Relaxed structures from a DFT study of CO adsorbed on bare InP(110)

They can include metastable forms and reference structures, such as a clean host or a free molecule. Learned potentials proposed many of the starting structures, and made any amorphous part.

A slab (CIn30OP30), relaxed in r2SCAN+rVV10 with the first 24 atoms held:
62
Lattice="12.4857 0 0 0 11.7716 0 0 0 26" pbc="T T F"
P 2.082 1.655 5
P 6.243 1.657 5.001
P 10.404 1.655 5
P 2.081 7.543 5.002
P 6.243 7.545 5.001
P 10.405 7.543 5.002
In 0 0.414 5.651
In 4.163 0.413 5.651
In 8.323 0.413 5.651
In 0 6.3 5.651
In 4.162 6.301 5.651
In 8.323 6.301 5.651
In 2.083 2.927 7.23
In 6.243 2.928 7.231
In 10.403 2.927 7.23
In 2.08 8.813 7.234
In 6.243 8.815 7.232
In 10.406 8.813 7.234
P 0 4.403 7.308
P 4.162 4.407 7.311
P 8.323 4.407 7.311
P 0 10.293 7.313
P 4.161 10.292 7.313
P 8.325 10.292 7.313
In 0 0.015 9.39
In 4.161 0.021 9.383
In 8.324 0.015 9.389
P 2.079 1.515 9.392
P 6.245 1.514 9.392
P 10.404 1.515 9.393
In -0.001 5.889 9.39
In 4.162 5.889 9.393
In 8.324 5.89 9.393
P 2.08 7.387 9.388
P 6.244 7.387 9.385
P 10.405 7.39 9.39
P 4.161 10.293 11.436
P 0.006 4.409 11.476
P 4.162 4.401 11.476
P 8.315 4.407 11.478
In 2.084 8.819 11.533
In 6.238 8.818 11.528
In 10.406 8.817 11.541
P 0 10.295 11.468
P 8.324 10.292 11.466
In 2.084 2.916 11.563
In 6.238 2.912 11.564
In 10.404 2.938 11.551
In 0.001 0.416 13.132
In 8.327 0.415 13.128
In 4.159 6.304 13.122
In 8.323 6.312 13.126
In 12.483 6.311 13.127
In 4.158 0.322 13.203
P 2.085 1.644 13.784
P 6.238 1.633 13.784
P 10.406 1.659 13.778
P 2.083 7.557 13.773
P 6.236 7.556 13.769
P 10.403 7.554 13.78
C 4.184 10.521 15.249
O 4.223 10.062 16.272
